Relaxed structures: Fm-3m LiF(100) on Fm-3m Li2S(110)

6 cells of LiF(100) on 2 of Li2S(110), with [011] along [001]; the film is strained by +0.9% and −4.9% in the plane and +1.5% along its normal. The learned potential PET-MAD placed the film on the substrate, for up to three pairs of terminations. DFT then relaxed up to 6 Å on each side of the interface, with the rest of the substrate held and the rest of the film rigid, and the same atoms of each slab alone.

The interface (54 F, 90 Li and 18 S atoms), relaxed in r2SCAN+rVV10:
162
Lattice="0 5.6598 0 -8.0042 0 0 0 0 48" pbc="T T F"
S -8 0 6.78
S -3.998 0 6.78
Li -6.001 4.395 6.844
Li -1.998 4.395 6.844
Li -6.001 1.264 6.85
Li -1.999 1.264 6.85
S -6.002 2.831 8.709
S -2 2.831 8.709
Li -4.002 1.399 8.751
Li 0 1.399 8.751
Li -4.002 4.262 8.752
Li 0 4.262 8.752
Li -6.003 1.413 10.74
Li -2.001 1.413 10.74
Li -6.001 4.248 10.739
Li -1.999 4.248 10.739
S -8.003 0 10.758
S -4.001 0 10.758
Li -4.002 1.415 12.731
Li 0 1.415 12.731
S -6.003 2.83 12.731
S -2.001 2.83 12.731
Li -4.002 4.245 12.731
Li 0 4.245 12.731
S -4.002 0 14.732
S 0 0 14.732
Li -6.003 1.415 14.732
Li -2.001 1.415 14.732
Li -6.003 4.245 14.732
Li -2.001 4.245 14.732
Li -4.002 1.415 16.733
Li 0 1.415 16.733
S -6.003 2.83 16.733
S -2.001 2.83 16.733
Li -4.002 4.245 16.733
Li 0 4.245 16.733
S -4.004 0.001 18.727
S -0.002 0.001 18.675
Li -5.992 1.411 18.732
Li -2.016 1.411 18.732
Li -5.991 4.251 18.731
Li -2.017 4.251 18.731
Li -0.004 1.444 20.627
Li -0.004 4.223 20.626
Li -4.005 1.415 20.749
Li -4.005 4.251 20.749
S -6.001 2.833 20.782
S -2.01 2.833 20.783
S -0.005 0.003 22.437
S -4.008 0.005 22.683
Li -6.084 1.316 22.711
Li -1.931 1.317 22.717
Li -6.081 4.358 22.708
Li -1.933 4.357 22.71
Li -0.017 0.016 24.83
F -6.608 1.483 24.912
F -1.429 1.482 24.906
F -6.61 4.212 24.93
F -1.429 4.211 24.918
Li -0.017 2.845 25.035
Li -5.247 0.015 25.079
Li -2.796 0.014 25.068
Li -5.306 2.845 25.306
Li -2.734 2.845 25.3
F -4.019 1.48 25.357
F -4.02 4.21 25.36
F -0.019 0.018 27.02
F -0.019 2.845 27.04
Li -6.697 1.414 27.125
Li -1.345 1.413 27.12
Li -6.696 4.281 27.11
Li -1.345 4.28 27.116
F -5.385 0.018 27.188
F -2.655 0.017 27.188
Li -4.02 1.416 27.22
F -5.396 2.846 27.227
F -2.644 2.846 27.225
Li -4.021 4.276 27.22
Li -5.367 0.017 29.184
Li -2.676 0.017 29.18
Li -0.02 0.016 29.196
F -6.708 1.429 29.174
F -4.021 1.429 29.197
F -1.335 1.429 29.174
Li -5.368 2.847 29.182
Li -2.676 2.847 29.182
Li -0.02 2.849 29.178
F -6.708 4.267 29.174
F -4.021 4.265 29.198
F -1.335 4.266 29.174
F -5.356 0.018 31.201
F -2.688 0.018 31.201
F -0.02 0.018 31.201
Li -6.69 1.433 31.201
Li -4.022 1.433 31.201
Li -1.354 1.433 31.201
F -5.356 2.848 31.201
F -2.688 2.848 31.201
F -0.02 2.848 31.201
Li -6.69 4.263 31.201
Li -4.022 4.263 31.201
Li -1.354 4.263 31.201
Li -5.356 0.018 33.214
Li -2.688 0.018 33.214
Li -0.02 0.018 33.214
F -6.69 1.433 33.214
F -4.022 1.433 33.214
F -1.354 1.433 33.214
Li -5.356 2.848 33.214
Li -2.688 2.848 33.214
Li -0.02 2.848 33.214
F -6.69 4.263 33.214
F -4.022 4.263 33.214
F -1.354 4.263 33.214
F -5.356 0.018 35.226
F -2.688 0.018 35.226
F -0.02 0.018 35.226
Li -6.69 1.433 35.226
Li -4.022 1.433 35.226
Li -1.354 1.433 35.226
F -5.356 2.848 35.226
F -2.688 2.848 35.226
F -0.02 2.848 35.226
Li -6.69 4.263 35.226
Li -4.022 4.263 35.226
Li -1.354 4.263 35.226
Li -5.356 0.018 37.239
Li -2.688 0.018 37.239
Li -0.02 0.018 37.239
F -6.69 1.433 37.239
F -4.022 1.433 37.239
F -1.354 1.433 37.239
Li -5.356 2.848 37.239
Li -2.688 2.848 37.239
Li -0.02 2.848 37.239
F -6.69 4.263 37.239
F -4.022 4.263 37.239
F -1.354 4.263 37.239
F -5.353 0.018 39.254
F -2.685 0.018 39.254
F -0.017 0.018 39.254
Li -6.686 1.434 39.26
Li -4.018 1.434 39.26
Li -1.35 1.434 39.26
F -5.353 2.848 39.254
F -2.685 2.848 39.254
F -0.017 2.848 39.254
Li -6.686 4.264 39.26
Li -4.018 4.264 39.26
Li -1.35 4.264 39.26
Li -5.354 0.016 41.218
Li -2.686 0.016 41.218
Li -0.018 0.016 41.218
Li -5.354 2.846 41.218
Li -2.686 2.846 41.218
Li -0.018 2.846 41.218
F -6.686 1.433 41.3
F -4.018 1.433 41.3
F -1.349 1.433 41.3
F -6.686 4.263 41.3
F -4.018 4.263 41.3
F -1.349 4.263 41.3

The strained slab of Fm-3m LiF(100) alone (54 F and 54 Li atoms), relaxed in r2SCAN+rVV10:
108
Lattice="0 5.6598 0 -8.0042 0 0 0 0 30.24" pbc="T T F"
F -6.691 1.436 7.045
F -4.023 1.436 7.045
F -1.355 1.436 7.045
F -6.691 4.266 7.046
F -4.023 4.266 7.045
F -1.355 4.265 7.045
Li -5.357 0.02 7.104
Li -2.689 0.02 7.105
Li -0.022 0.02 7.105
Li -5.358 2.85 7.104
Li -0.021 2.849 7.104
Li -2.689 2.85 7.105
F -5.357 0.021 9.081
F -2.689 0.021 9.081
F -0.021 0.021 9.081
Li -6.692 1.435 9.07
Li -4.024 1.436 9.07
Li -1.357 1.437 9.069
F -5.357 2.851 9.081
F -2.689 2.851 9.08
F -0.021 2.851 9.081
Li -6.692 4.265 9.069
Li -4.024 4.265 9.068
Li -1.355 4.265 9.07
Li -5.36 0.02 11.095
Li -2.691 0.021 11.093
Li -0.023 0.022 11.094
F -6.692 1.436 11.095
F -4.024 1.437 11.095
F -1.356 1.437 11.095
Li -5.359 2.851 11.094
Li -2.693 2.852 11.097
Li -0.023 2.851 11.094
F -6.692 4.266 11.095
F -4.024 4.266 11.095
F -1.356 4.266 11.095
F -5.359 0.022 13.109
F -2.691 0.022 13.109
F -0.023 0.022 13.109
Li -6.693 1.437 13.109
Li -4.025 1.437 13.109
Li -1.357 1.437 13.109
F -5.359 2.852 13.109
F -2.691 2.852 13.109
F -0.023 2.852 13.109
Li -6.693 4.267 13.109
Li -4.025 4.267 13.109
Li -1.357 4.267 13.109
Li -5.359 0.022 15.122
Li -2.691 0.022 15.122
Li -0.023 0.022 15.122
F -6.693 1.437 15.122
F -4.025 1.437 15.122
F -1.357 1.437 15.122
Li -5.359 2.852 15.122
Li -2.691 2.852 15.122
Li -0.023 2.852 15.122
F -6.693 4.267 15.122
F -4.025 4.267 15.122
F -1.357 4.267 15.122
F -5.359 0.022 17.134
F -2.691 0.022 17.134
F -0.023 0.022 17.134
Li -6.693 1.437 17.134
Li -4.025 1.437 17.134
Li -1.357 1.437 17.134
F -5.359 2.852 17.134
F -2.691 2.852 17.134
F -0.023 2.852 17.134
Li -6.693 4.267 17.134
Li -4.025 4.267 17.134
Li -1.357 4.267 17.134
Li -5.359 0.022 19.147
Li -2.691 0.022 19.147
Li -0.023 0.022 19.147
F -6.693 1.437 19.147
F -4.025 1.437 19.147
F -1.357 1.437 19.147
Li -5.359 2.852 19.147
Li -2.691 2.852 19.147
Li -0.023 2.852 19.147
F -6.693 4.267 19.147
F -4.025 4.267 19.147
F -1.357 4.267 19.147
F -5.356 0.022 21.162
F -2.688 0.022 21.162
F -0.02 0.022 21.162
Li -6.689 1.438 21.168
Li -4.021 1.438 21.168
Li -1.353 1.438 21.168
F -5.356 2.852 21.162
F -2.688 2.852 21.162
F -0.02 2.852 21.162
Li -6.689 4.268 21.168
Li -4.021 4.268 21.168
Li -1.353 4.268 21.168
Li -5.357 0.02 23.126
Li -2.689 0.02 23.126
Li -0.021 0.02 23.126
Li -5.357 2.85 23.126
Li -2.689 2.85 23.126
Li -0.021 2.85 23.126
F -6.689 1.437 23.208
F -4.021 1.437 23.208
F -1.353 1.437 23.208
F -6.689 4.267 23.208
F -4.021 4.267 23.208
F -1.353 4.267 23.208
